Relaxed surfaces of Ir2AlO6 (Cmmm)

Miller indices refer to the conventional cell with roughly a = 6.2 Å, b = 18.9 Å, c = 3.0 Å. A slab's termination, or an adsorbate's site, needn't be the most stable one. Unless it was free, the lattice is the bulk crystal's, which may come from another functional.

A (010) slab (4 Al, 8 Ir and 24 O atoms, net moment 0.5 μB), relaxed in r2SCAN:
36
Lattice="6.1477 0 0 0 6.2715 0 0 0 23.1481" pbc="T T F"
O 1.537 0 7.15
O 4.61 0 7.15
Ir 0 0 8.319
Ir 3.074 0 8.319
O 0 1.984 8.303
O 3.074 1.985 8.301
O 0 4.287 8.303
O 3.074 4.287 8.301
Al 1.538 3.136 8.533
Al 4.61 3.136 8.533
O 1.537 0 9.587
O 4.611 0 9.587
O 1.537 3.136 10.332
O 4.611 3.136 10.332
Ir 1.537 0 11.574
Ir 4.611 0 11.574
O 0 1.225 11.574
O 3.074 1.226 11.574
Ir 0 3.136 11.574
Ir 3.074 3.136 11.574
O 0 5.046 11.574
O 3.074 5.046 11.574
O 1.537 3.136 12.817
O 4.611 3.136 12.817
O 1.537 0 13.562
O 4.611 0 13.562
Al 1.538 3.136 14.615
Al 4.61 3.136 14.615
Ir 0 0 14.829
Ir 3.074 0 14.829
O 0 1.984 14.846
O 3.074 1.985 14.847
O 0 4.287 14.846
O 3.074 4.287 14.847
O 1.537 0 15.998
O 4.61 0 15.998

A (010) slab with OH added as an adsorbate (4 Al, 1 H, 8 Ir and 25 O atoms, net moment 0.9 μB), relaxed in r2SCAN with the first 22 atoms held:
38
Lattice="6.1477 0 0 0 6.2715 0 0 0 23.1481" pbc="T T F"
O 1.537 0 5.9
O 4.61 0 5.9
Ir 0 0 7.069
Ir 3.074 0 7.069
O 0 1.984 7.053
O 3.074 1.985 7.051
O 0 4.287 7.053
O 3.074 4.287 7.051
Al 1.538 3.136 7.283
Al 4.61 3.136 7.283
O 1.537 0 8.337
O 4.611 0 8.337
O 1.537 3.136 9.082
O 4.611 3.136 9.082
Ir 1.537 0 10.324
Ir 4.611 0 10.324
O 0 1.225 10.324
O 3.074 1.226 10.324
Ir 0 3.136 10.324
Ir 3.074 3.136 10.324
O 0 5.046 10.324
O 3.074 5.046 10.324
O 4.609 3.135 11.529
O 1.539 3.136 11.59
O 1.539 0 12.297
O 4.609 0.003 12.28
Al 4.615 3.134 13.322
O 6.092 1.947 13.48
O 3.134 1.954 13.515
O 3.137 4.317 13.512
O 6.09 4.325 13.475
Al 1.537 3.135 13.572
Ir 3.084 6.27 13.558
Ir 6.139 6.27 13.554
O 4.615 0 14.733
O 1.535 6.267 14.705
O 1.394 3.15 15.327
H 2.165 3.18 15.895

A (010) slab with O2H added as an adsorbate (4 Al, 1 H, 8 Ir and 26 O atoms, net moment 1.7 μB), relaxed in r2SCAN with the first 22 atoms held:
39
Lattice="6.1477 0 0 0 6.2715 0 0 0 23.1481" pbc="T T F"
O 1.537 0 5.9
O 4.61 0 5.9
Ir 0 0 7.069
Ir 3.074 0 7.069
O 0 1.984 7.053
O 3.074 1.985 7.051
O 0 4.287 7.053
O 3.074 4.287 7.051
Al 1.538 3.136 7.283
Al 4.61 3.136 7.283
O 1.537 0 8.337
O 4.611 0 8.337
O 1.537 3.136 9.082
O 4.611 3.136 9.082
Ir 1.537 0 10.324
Ir 4.611 0 10.324
O 0 1.225 10.324
O 3.074 1.226 10.324
Ir 0 3.136 10.324
Ir 3.074 3.136 10.324
O 0 5.046 10.324
O 3.074 5.046 10.324
O 1.537 3.136 11.589
O 4.611 3.13 11.551
O 1.537 0.007 12.301
O 4.61 0.012 12.295
Al 4.609 3.142 13.345
Ir 3.09 0.006 13.548
Ir 6.131 0.006 13.547
Al 1.539 3.144 13.474
O 6.115 4.307 13.545
O 3.096 1.972 13.564
O 6.126 1.97 13.564
O 3.107 4.306 13.55
O 4.61 0.007 14.73
O 1.537 6.196 14.745
O 1.535 3.079 15.463
H 1.518 5.014 15.605
O 1.508 4.157 16.219
